Relaxed structures from a DFT study of 4H-SiC (P63mc) with In on 2.08% of the C sites (1.0×10²¹ cm⁻³); periodic array of neutral dopants, site beside 4 Si (hexagonal), at the undoped r2SCAN lattice

They can include metastable forms, forms that only their symmetry keeps from distorting, and reference structures, such as a clean host or a free molecule. Many lattices were held, and may come from another functional.

A doped cell (47 C, 1 In and 48 Si atoms, net moment 1 μB), relaxed in r2SCAN on the undoped crystal's lattice:
96
Lattice="0 0 -10.0772 -9.2335 -5.3309 0 -9.2335 5.3309 0" pbc="T T T"
Si -10.772 -2.675 -10.073
Si -7.677 -2.656 -10.068
Si -4.609 -2.661 -10.073
Si -15.372 0.011 -10.068
Si -12.31 -0.02 -10.068
Si -9.234 -0.02 -10.068
Si -6.172 0.011 -10.068
Si -7.703 2.67 -10.073
Si -4.634 2.675 -10.068
C -9.172 -5.295 -8.293
C -3.14 0.036 -8.293
C -10.772 2.594 -8.293
C -10.772 -2.677 -8.181
C -7.682 -2.658 -8.186
C -4.607 -2.66 -8.181
C -15.376 0.007 -8.186
C -12.311 -0.015 -8.186
C -9.233 -0.015 -8.186
C -6.168 0.007 -8.186
C -7.704 2.671 -8.181
C -4.629 2.673 -8.186
Si -1.539 -0.888 -7.97
Si -9.218 -3.555 -7.57
Si -6.147 -3.549 -7.555
Si -16.922 -0.874 -7.57
Si -13.85 -0.888 -7.554
Si -10.772 -0.899 -7.555
Si -7.695 -0.888 -7.554
Si -4.623 -0.874 -7.57
Si -12.302 1.764 -7.57
Si -9.242 1.764 -7.57
Si -6.165 1.782 -7.555
Si -3.093 1.776 -7.57
C -12.362 -3.477 -5.667
C -9.182 -3.477 -5.667
C -6.143 -3.547 -5.662
C -16.836 -0.883 -5.667
C -13.85 -0.888 -5.667
C -10.772 -0.903 -5.662
C -7.695 -0.888 -5.667
C -4.709 -0.883 -5.667
In -1.539 -0.888 -5.694
C -12.352 1.694 -5.667
C -9.193 1.694 -5.667
C -6.169 1.784 -5.662
Si -10.772 -2.672 -5.039
Si -4.611 -2.662 -5.039
Si -13.89 -2.628 -5.037
Si -7.654 -2.628 -5.037
Si -12.324 -0.054 -5.037
Si -9.221 -0.054 -5.037
Si -15.336 0.016 -5.037
Si -6.209 0.016 -5.037
Si -7.7 2.669 -5.039
Si -8.916 -5.148 -4.884
Si -3.395 0.183 -4.884
Si -10.772 2.299 -4.884
C -10.772 -2.67 -3.154
C -4.613 -2.663 -3.154
C -7.698 2.668 -3.154
C -13.867 -2.654 -3.148
C -7.678 -2.654 -3.148
C -15.371 0.009 -3.148
C -12.313 -0.02 -3.148
C -9.232 -0.02 -3.148
C -6.173 0.009 -3.148
C -9.177 -5.298 -3.05
C -3.134 0.032 -3.05
C -10.772 2.601 -3.05
Si -10.772 -4.432 -2.512
Si -7.642 -4.412 -2.478
Si -15.396 -1.764 -2.513
Si -12.319 -1.79 -2.513
Si -9.226 -1.79 -2.513
Si -6.149 -1.764 -2.513
Si -3.087 -1.782 -2.512
Si -10.772 0.828 -2.478
Si -13.835 0.888 -2.513
Si -7.709 0.888 -2.513
Si -4.669 0.919 -2.478
Si -9.224 3.549 -2.512
C -10.772 -4.439 -0.634
C -7.643 -4.412 -0.623
C -15.399 -1.764 -0.619
C -12.318 -1.792 -0.619
C -9.227 -1.792 -0.619
C -6.145 -1.764 -0.619
C -3.081 -1.779 -0.634
C -10.772 0.828 -0.623
C -13.834 0.891 -0.619
C -7.711 0.891 -0.619
C -4.669 0.918 -0.623
C -9.23 3.552 -0.634
Si -9.193 -5.308 -0.062
Si -3.118 0.023 -0.062
Si -10.772 2.619 -0.062

A doped cell (47 C, 1 In and 48 Si atoms, net moment 1 μB), relaxed in r2SCAN on the undoped crystal's lattice:
96
Lattice="0 0 -10.0772 -9.2335 -5.3309 0 -9.2335 5.3309 0" pbc="T T T"
Si -4.618 -2.666 -10.07
Si -12.311 0 -10.075
Si -9.233 0.002 -10.07
Si -6.156 0 -10.075
Si -4.615 2.665 -10.07
C -4.625 -2.67 -8.184
C -10.827 -2.579 -8.191
C -7.64 -2.579 -8.191
C -15.287 0.003 -8.191
C -12.311 0 -8.198
C -9.233 0.009 -8.184
C -6.156 0 -8.198
C -3.18 0.003 -8.191
In 0 0 -8.22
C -10.821 2.575 -8.191
C -7.646 2.575 -8.191
C -4.609 2.661 -8.184
Si -13.795 -0.898 -7.559
Si -4.672 -0.898 -7.559
Si -10.792 -0.836 -7.559
Si -7.675 -0.836 -7.559
Si -12.347 1.734 -7.559
Si -6.12 1.734 -7.559
Si -6.156 -3.554 -7.546
Si -9.233 1.777 -7.546
Si -3.078 1.777 -7.546
Si -9.233 -3.187 -7.429
Si -1.857 -1.072 -7.429
Si -7.377 4.259 -7.429
C -6.165 -3.559 -5.652
C -13.832 -0.896 -5.665
C -10.775 -0.869 -5.665
C -7.692 -0.869 -5.665
C -4.635 -0.896 -5.665
C -12.327 1.765 -5.665
C -9.233 1.788 -5.652
C -6.14 1.765 -5.665
C -3.069 1.772 -5.652
C -9.233 -3.487 -5.582
C -1.597 -0.922 -5.582
C -7.636 4.409 -5.582
Si 0 0 -5.077
Si -4.623 -2.669 -5.035
Si -10.785 -2.632 -5.014
Si -7.682 -2.632 -5.014
Si -15.354 -0.006 -5.014
Si -12.311 0 -5.029
Si -9.233 0.007 -5.035
Si -6.156 0 -5.029
Si -3.113 -0.006 -5.014
Si -10.795 2.638 -5.014
Si -7.672 2.638 -5.014
Si -4.611 2.662 -5.035
C 0 0 -3.166
C -4.616 -2.665 -3.147
C -10.785 -2.64 -3.15
C -7.682 -2.64 -3.15
C -15.361 -0.002 -3.15
C -12.311 0 -3.143
C -9.233 -0.001 -3.147
C -6.156 0 -3.143
C -3.106 -0.002 -3.15
C -10.788 2.642 -3.15
C -7.679 2.642 -3.15
C -4.618 2.666 -3.147
Si -7.655 -4.419 -2.579
Si -1.579 0.912 -2.579
Si -9.233 3.508 -2.579
Si -12.322 -1.771 -2.508
Si -9.233 -1.774 -2.517
Si -6.145 -1.771 -2.508
Si -3.08 -1.778 -2.517
Si -13.84 0.895 -2.508
Si -10.772 0.876 -2.508
Si -7.695 0.876 -2.508
Si -4.627 0.895 -2.508
Si -6.153 3.553 -2.517
C -7.637 -4.409 -0.715
C -1.596 0.921 -0.715
C -9.233 3.488 -0.715
C -12.319 -1.772 -0.621
C -9.233 -1.777 -0.622
C -6.148 -1.772 -0.621
C -3.078 -1.777 -0.622
C -13.841 0.893 -0.621
C -10.773 0.879 -0.621
C -7.694 0.879 -0.621
C -4.625 0.893 -0.621
C -6.155 3.554 -0.622
Si 0 0 -0.419
Si -10.777 -2.657 -0.007
Si -7.69 -2.657 -0.007
Si -15.379 0 -0.007
Si -3.088 0 -0.007
Si -10.778 2.657 -0.007
Si -7.689 2.657 -0.007
